Relaxed surfaces of WZr15N16 (Cmmm)

Miller indices refer to the conventional cell with roughly a = 12.9 Å, b = 12.9 Å, c = 9.1 Å. A slab's termination, or an adsorbate's site, needn't be the most stable one. Unless it was free, the lattice is the bulk crystal's, which may come from another functional.

A (001) slab (64 N, 4 W and 60 Zr atoms), relaxed in r2SCAN with the first 64 atoms held:
128
Lattice="9.1411 0 0 -0.0403 9.141 0 0 0 31.0433" pbc="T T F"
Zr 1.142 1.147 12.067
N 3.41 1.134 12.067
Zr 5.694 1.141 12.067
N 8.001 1.135 12.067
N 1.119 3.415 12.067
Zr 3.412 3.427 12.067
N 5.705 3.421 12.067
Zr 7.984 3.442 12.067
Zr 1.116 5.699 12.067
N 3.396 5.72 12.067
Zr 5.689 5.714 12.067
N 7.982 5.726 12.067
N 1.1 8.006 12.067
Zr 3.406 8 12.067
N 5.69 8.007 12.067
Zr 7.959 7.994 12.067
N 1.135 1.14 14.371
Zr 3.407 1.132 14.365
N 5.714 1.146 14.356
Zr 8.018 1.118 14.41
Zr 1.117 3.412 14.365
N 3.409 3.424 14.354
Zr 5.702 3.424 14.356
N 7.98 3.422 14.356
N 1.121 5.719 14.356
Zr 3.398 5.718 14.356
N 5.691 5.717 14.354
Zr 7.984 5.729 14.365
Zr 1.083 8.023 14.41
N 3.387 7.995 14.356
Zr 5.693 8.009 14.365
N 7.966 8.001 14.371
W 1.002 1.006 16.634
N 3.328 1.123 16.634
Zr 5.681 1.156 16.634
N 7.946 1.19 16.634
N 1.108 3.333 16.634
Zr 3.416 3.431 16.634
N 5.702 3.424 16.634
Zr 7.97 3.455 16.634
Zr 1.131 5.686 16.634
N 3.399 5.717 16.634
Zr 5.684 5.71 16.634
N 7.993 5.809 16.634
N 1.155 7.951 16.634
Zr 3.419 7.985 16.634
N 5.773 8.018 16.634
W 8.099 8.135 16.634
N 1.135 1.14 18.896
Zr 3.407 1.132 18.902
N 5.714 1.146 18.911
Zr 8.018 1.118 18.857
Zr 1.117 3.412 18.902
N 3.409 3.424 18.913
Zr 5.702 3.424 18.911
N 7.98 3.422 18.911
N 1.121 5.719 18.911
Zr 3.398 5.718 18.911
N 5.691 5.717 18.913
Zr 7.984 5.729 18.902
Zr 1.083 8.023 18.857
N 3.387 7.995 18.911
Zr 5.693 8.009 18.902
N 7.966 8.001 18.896
N 8.051 1.085 7.308
N 1.049 8.056 7.308
N 5.708 3.418 7.416
N 3.392 5.723 7.416
N 3.365 1.133 7.476
N 1.118 3.37 7.476
N 7.983 5.771 7.476
N 5.736 8.009 7.476
Zr 5.766 1.11 7.588
Zr 3.384 3.399 7.582
Zr 8.016 3.37 7.588
Zr 5.716 5.742 7.582
Zr 1.084 5.771 7.588
Zr 3.335 8.031 7.588
W 1.007 1.012 7.798
W 8.093 8.129 7.798
N 5.72 1.141 9.749
Zr 8.005 1.131 9.731
N 3.407 3.422 9.737
N 7.985 3.416 9.749
N 1.115 5.725 9.749
N 5.694 5.719 9.737
Zr 1.095 8.01 9.731
N 3.381 8 9.749
Zr 3.433 1.143 9.786
Zr 1.128 3.438 9.786
Zr 5.695 3.431 9.763
Zr 3.405 5.71 9.763
Zr 7.973 5.704 9.786
Zr 5.668 7.998 9.786
N 1.157 1.162 9.869
N 7.944 7.979 9.869
Zr 1.135 1.14 21.198
N 3.42 1.14 21.199
Zr 5.706 1.137 21.194
N 7.996 1.14 21.187
N 1.125 3.425 21.199
Zr 3.407 3.422 21.194
N 5.7 3.426 21.212
Zr 7.989 3.43 21.194
Zr 1.111 5.711 21.194
N 3.401 5.715 21.212
Zr 5.694 5.719 21.194
N 7.975 5.716 21.199
N 1.105 8.001 21.187
Zr 3.394 8.004 21.194
N 5.681 8.001 21.199
Zr 7.966 8.001 21.198
Zr 3.42 1.139 23.377
Zr 7.997 1.14 23.376
Zr 1.124 3.425 23.377
Zr 5.701 3.425 23.381
Zr 3.4 5.716 23.381
Zr 7.976 5.716 23.377
Zr 1.104 8.002 23.376
Zr 5.68 8.002 23.377
N 1.136 1.141 23.551
N 5.71 1.144 23.556
N 3.415 3.43 23.556
N 7.982 3.426 23.556
N 1.119 5.715 23.556
N 5.685 5.711 23.556
N 3.391 7.997 23.556
N 7.965 8 23.551
